Relaxed crystal structures

Sr5In3 (I4/mcm), relaxed in PBE:
{"group": "I4/mcm", "cell": {"a": 8.793, "c": 16.571}, "sites": [["Sr", "4c", 0, 0, 0], ["Sr", "16l", 0.1751, 0.6751, 0.1455], ["In", "4a", 0, 0, 0.25], ["In", "8h", 0.3838, 0.8838, 0]]}

Ca5Sb3 (I4/mcm), relaxed in PBE:
{"group": "I4/mcm", "cell": {"a": 8.502, "c": 13.951}, "sites": [["Ca", "4c", 0, 0, 0], ["Ca", "16l", 0.1527, 0.6527, 0.1411], ["Sb", "4a", 0, 0, 0.25], ["Sb", "8h", 0.3467, 0.8467, 0]]}

NaCa4Sb3 (I4/mcm), relaxed in PBE:
{"group": "I4/mcm", "cell": {"a": 8.119, "c": 14.958}, "sites": [["Na", "4c", 0, 0, 0], ["Ca", "16l", 0.1657, 0.6657, 0.1428], ["Sb", "4a", 0, 0, 0.25], ["Sb", "8h", 0.3636, 0.8636, 0]]}

K5Te3 (I4/mcm), relaxed in PBE:
{"group": "I4/mcm", "cell": {"a": 9.104, "c": 16.243}, "sites": [["K", "4c", 0, 0, 0], ["K", "16l", 0.1734, 0.6734, 0.1414], ["Te", "4a", 0, 0, 0.25], ["Te", "8h", 0.371, 0.871, 0]]}

K4BaTe3 (I4/mcm), relaxed in PBE:
{"group": "I4/mcm", "cell": {"a": 9.591, "c": 14.286}, "sites": [["Ba", "4c", 0, 0, 0], ["K", "16l", 0.152, 0.652, 0.1455], ["Te", "4a", 0, 0, 0.25], ["Te", "8h", 0.3447, 0.8447, 0]]}

Ca5As3 (I4/mcm), relaxed in PBE:
{"group": "I4/mcm", "cell": {"a": 8.017, "c": 13.42}, "sites": [["Ca", "4c", 0, 0, 0], ["Ca", "16l", 0.1548, 0.6548, 0.1384], ["As", "4a", 0, 0, 0.25], ["As", "8h", 0.3458, 0.8458, 0]]}

Ca4YSbAs2 (I4/mcm), relaxed in PBE:
{"group": "I4/mcm", "cell": {"a": 8.051, "c": 13.744}, "sites": [["Y", "4c", 0, 0, 0], ["Ca", "16l", 0.1505, 0.6505, 0.1404], ["Sb", "4a", 0, 0, 0.25], ["As", "8h", 0.3398, 0.8398, 0]]}

K4CaTe3 (I4/mcm), relaxed in PBE:
{"group": "I4/mcm", "cell": {"a": 9.528, "c": 12.875}, "sites": [["Ca", "4c", 0, 0, 0], ["K", "16l", 0.1502, 0.6502, 0.1547], ["Te", "4a", 0, 0, 0.25], ["Te", "8h", 0.3425, 0.8425, 0]]}

SrCa4As2Te (I4/mcm), relaxed in PBE:
{"group": "I4/mcm", "cell": {"a": 8.391, "c": 13.699}, "sites": [["Sr", "4c", 0, 0, 0], ["Ca", "16l", 0.144, 0.644, 0.1348], ["Te", "4a", 0, 0, 0.25], ["As", "8h", 0.3411, 0.8411, 0]]}

Sc5Si3 (I4/mcm), relaxed in PBE:
{"group": "I4/mcm", "cell": {"a": 7.069, "c": 12.545}, "sites": [["Sc", "4c", 0, 0, 0], ["Sc", "16l", 0.1681, 0.6681, 0.1458], ["Si", "4a", 0, 0, 0.25], ["Si", "8h", 0.3721, 0.8721, 0]]}
